Relaxed crystal structures

Yb2SnGe2 (P4/mbm), relaxed in r2SCAN:
{"group": "P4/mbm", "cell": {"a": 7.359, "c": 4.28}, "sites": [["Yb", "4g", 0.1772, 0.6772, 0], ["Sn", "2b", 0, 0, 0.5], ["Ge", "4h", 0.3801, 0.8801, 0.5]]}

YbCuSn (P63mc), relaxed in r2SCAN:
{"group": "P6_3mc", "cell": {"a": 4.505, "c": 7.347}, "sites": [["Yb", "2a", 0, 0, 0], ["Cu", "2b", "1/3", "2/3", 0.8075], ["Sn", "2b", "1/3", "2/3", 0.2311]]}

YbGaSn (P63/mmc), relaxed in r2SCAN:
{"group": "P6_3/mmc", "cell": {"a": 4.449, "c": 17.178}, "sites": [["Yb", "2a", 0, 0, 0], ["Yb", "2b", 0, 0, 0.25], ["Ga", "4f", "1/3", "2/3", 0.1652], ["Sn", "4f", "1/3", "2/3", 0.613]]}

YbAgSn (P-6m2), relaxed in r2SCAN:
{"group": "P-6m2", "cell": {"a": 4.782, "c": 10.808}, "sites": [["Yb", "1b", 0, 0, 0.5], ["Yb", "2g", 0, 0, 0.1674], ["Ag", "1c", "1/3", "2/3", 0], ["Sn", "1e", "2/3", "1/3", 0], ["Sn", "2h", "1/3", "2/3", 0.3524], ["Ag", "2i", "2/3", "1/3", 0.3063]]}

YbIn2Sn (P4/mmm), relaxed in r2SCAN:
{"group": "P4/mmm", "cell": {"a": 4.546, "c": 4.82}, "sites": [["Yb", "1a", 0, 0, 0], ["Sn", "1c", 0.5, 0.5, 0], ["In", "2e", 0, 0.5, 0.5]]}

CaYbSn2 (P4/mmm), relaxed in r2SCAN:
{"group": "P4/mmm", "cell": {"a": 4.923, "c": 4.469}, "sites": [["Yb", "1a", 0, 0, 0], ["Ca", "1c", 0.5, 0.5, 0], ["Sn", "2e", 0, 0.5, 0.5]]}

YbCd2Sn (P4/mmm), relaxed in BEEF-vdW:
{"group": "P4/mmm", "cell": {"a": 4.561, "c": 4.908}, "sites": [["Yb", "1a", 0, 0, 0], ["Sn", "1c", 0.5, 0.5, 0], ["Cd", "2e", 0, 0.5, 0.5]]}

YbSnGe (Cmcm), relaxed in r2SCAN:
{"group": "Cmcm", "cell": {"a": 4.297, "b": 16.559, "c": 4.039}, "sites": [["Yb", "4c", 0, 0.0925, 0.25], ["Sn", "4c", 0, 0.7385, 0.25], ["Ge", "4c", 0, 0.4508, 0.25]]}

YbSnSb (Cmcm), relaxed in BEEF-vdW:
{"group": "Cmcm", "cell": {"a": 4.463, "b": 16.718, "c": 4.43}, "sites": [["Yb", "4c", 0, 0.0942, 0.25], ["Sn", "4c", 0, 0.7449, 0.25], ["Sb", "4c", 0, 0.4297, 0.25]]}

YbYSn4 (Amm2), relaxed in r2SCAN:
{"group": "Amm2", "cell": {"a": 4.335, "b": 4.483, "c": 16.211}, "sites": [["Y", "2a", 0, 0, 0.098], ["Yb", "2b", 0.5, 0, 0.9034], ["Sn", "2a", 0, 0, 0.7482], ["Sn", "2b", 0.5, 0, 0.2542], ["Sn", "2a", 0, 0, 0.4373], ["Sn", "2b", 0.5, 0, 0.5635]]}
